Relaxed surfaces of TaAl3 (I4/mmm)

Miller indices refer to the conventional cell with roughly a = 3.8 Å, c = 8.6 Å. A slab's termination, or an adsorbate's site, needn't be the most stable one. Unless it was free, the lattice is the bulk crystal's, which may come from another functional.

A (001) slab (6 Al and 2 Ta atoms), relaxed in RPBE with the first 4 atoms held:
8
Lattice="3.8833 0 0 0 3.8833 0 0 0 21.3605" pbc="T T F"
Al 1.942 0 6.245
Al 0 1.942 6.245
Al 0 0 8.353
Ta 1.942 1.942 8.353
Al 1.942 0 10.582
Al 0 1.942 10.582
Ta 0 0 12.623
Al 1.942 1.942 12.978

A (001) slab (6 Al and 2 Ta atoms), relaxed in RPBE with the first 4 atoms held:
8
Lattice="3.8833 0 0 0 3.8833 0 0 0 21.3605" pbc="T T F"
Al 1.942 1.942 5.943
Ta 0 0 6.301
Al 1.942 0 8.353
Al 0 1.942 8.353
Al 0 0 10.486
Ta 1.942 1.942 10.614
Al 1.942 0 12.669
Al 0 1.942 12.669

A (001) slab with CO added as an adsorbate (12 Al, 1 C, 1 O and 4 Ta atoms), relaxed in RPBE with the first 8 atoms held:
18
Lattice="3.8833 3.8833 0 -3.8833 3.8833 0 0 0 21.3605" pbc="T T F"
Al 0 1.942 6.245
Al -1.942 3.883 6.245
Al 1.942 3.883 6.245
Al 0 5.825 6.245
Al 0 0 8.353
Ta -1.942 1.942 8.353
Ta 1.942 1.942 8.353
Al 0 3.883 8.353
Al 0 1.953 10.583
Al -1.93 3.883 10.583
Al 1.93 3.883 10.583
Al 0 5.814 10.582
Ta 0 3.883 12.588
Ta 0 -0.001 12.698
Al -1.941 1.941 12.945
Al 1.941 1.942 12.945
C 3.882 3.882 14.805
O 3.881 3.881 15.97

A (001) slab with CO added as an adsorbate (12 Al, 1 C, 1 O and 4 Ta atoms), relaxed in RPBE with the first 8 atoms held:
18
Lattice="3.8833 3.8833 0 -3.8833 3.8833 0 0 0 21.3605" pbc="T T F"
Al 0 1.942 6.245
Al -1.942 3.883 6.245
Al 1.942 3.883 6.245
Al 0 5.825 6.245
Al 0 0 8.353
Ta -1.942 1.942 8.353
Ta 1.942 1.942 8.353
Al 0 3.883 8.353
Al 0 1.936 10.529
Al 0 5.862 10.546
Al -1.933 3.885 10.592
Al 1.933 3.885 10.592
Ta 0 0.188 12.677
Ta 0 3.673 12.722
Al -1.727 5.862 12.894
Al 1.727 5.862 12.894
C 0 2.156 14.093
O 0 1.093 14.774
